Relaxed structures: P42/mnm TiO2(100) on R-3m CuRhO2(01-12)

4 cells of TiO2(100) on 3 of CuRhO2(01-12), with [001] along [01-1-1]; the film is strained by +0.8% and +0.4% in the plane and −0.7% along its normal. The learned potential PET-MAD placed the film on the substrate, for up to three pairs of terminations. DFT then relaxed up to 6 Å on each side of the interface, with the rest of the substrate held and the rest of the film rigid, and the same atoms of each slab alone.

The strained slab of P42/mnm TiO2(100) alone (64 O and 32 Ti atoms), relaxed in r2SCAN+rVV10:
96
Lattice="0 5.9614 0 -9.2158 0 0 0 0 32" pbc="T T F"
O -5.192 2.774 7.09
O -0.584 2.775 7.09
O -5.192 5.755 7.09
O -0.584 5.755 7.09
Ti -4.704 1.283 8.056
Ti -0.096 1.284 8.056
Ti -4.704 4.263 8.056
Ti -0.096 4.265 8.056
O -8.128 2.775 8.862
O -3.52 2.776 8.863
O -8.128 5.756 8.863
O -3.52 5.756 8.862
O -5.926 1.284 9.413
O -1.318 1.285 9.413
O -5.926 4.265 9.413
O -1.318 4.265 9.413
Ti -6.948 2.776 10.289
Ti -2.343 2.773 10.291
Ti -6.951 5.757 10.292
Ti -2.341 5.754 10.289
O -7.761 1.285 11.192
O -3.153 1.284 11.192
O -7.761 4.265 11.192
O -3.153 4.265 11.192
O -5.453 2.775 11.677
O -0.846 2.775 11.677
O -5.453 5.756 11.677
O -0.845 5.756 11.677
Ti -4.612 1.281 12.584
Ti -0.005 1.281 12.584
Ti -4.612 4.262 12.584
Ti -0.005 4.262 12.584
O -8.336 2.775 13.491
O -3.728 2.775 13.491
O -8.336 5.756 13.491
O -3.728 5.756 13.491
O -6.035 1.288 13.953
O -1.427 1.288 13.953
O -6.035 4.269 13.953
O -1.427 4.269 13.953
Ti -6.917 2.773 14.86
Ti -2.309 2.773 14.86
Ti -6.917 5.753 14.86
Ti -2.309 5.753 14.86
O -7.799 1.28 15.77
O -3.191 1.28 15.77
O -7.799 4.26 15.77
O -3.191 4.26 15.77
O -5.493 2.768 16.229
O -0.885 2.768 16.229
O -5.493 5.748 16.229
O -0.885 5.748 16.229
Ti -4.612 1.281 17.138
Ti -0.005 1.281 17.138
Ti -4.612 4.262 17.138
Ti -0.005 4.262 17.138
O -8.336 2.775 18.045
O -3.728 2.775 18.045
O -8.336 5.756 18.045
O -3.728 5.756 18.045
O -6.035 1.288 18.507
O -1.427 1.288 18.507
O -6.035 4.269 18.507
O -1.427 4.269 18.507
Ti -6.917 2.773 19.414
Ti -2.309 2.773 19.414
Ti -6.917 5.753 19.414
Ti -2.309 5.753 19.414
O -7.743 1.286 20.329
O -3.135 1.286 20.329
O -7.743 4.267 20.329
O -3.135 4.267 20.329
O -5.449 2.777 20.807
O -0.841 2.777 20.807
O -5.449 5.758 20.807
O -0.841 5.758 20.807
Ti -4.65 1.286 21.707
Ti -0.042 1.286 21.707
Ti -4.65 4.267 21.707
Ti -0.042 4.267 21.707
O -8.228 2.776 22.591
O -3.62 2.776 22.591
O -8.228 5.756 22.591
O -3.62 5.756 22.591
O -5.813 1.288 23.141
O -1.205 1.288 23.141
O -5.813 4.269 23.141
O -1.205 4.269 23.141
Ti -7.008 2.77 23.941
Ti -2.4 2.77 23.941
Ti -7.008 5.751 23.941
Ti -2.4 5.751 23.941
O -7.492 1.284 24.911
O -2.884 1.284 24.911
O -7.492 4.265 24.911
O -2.884 4.265 24.911
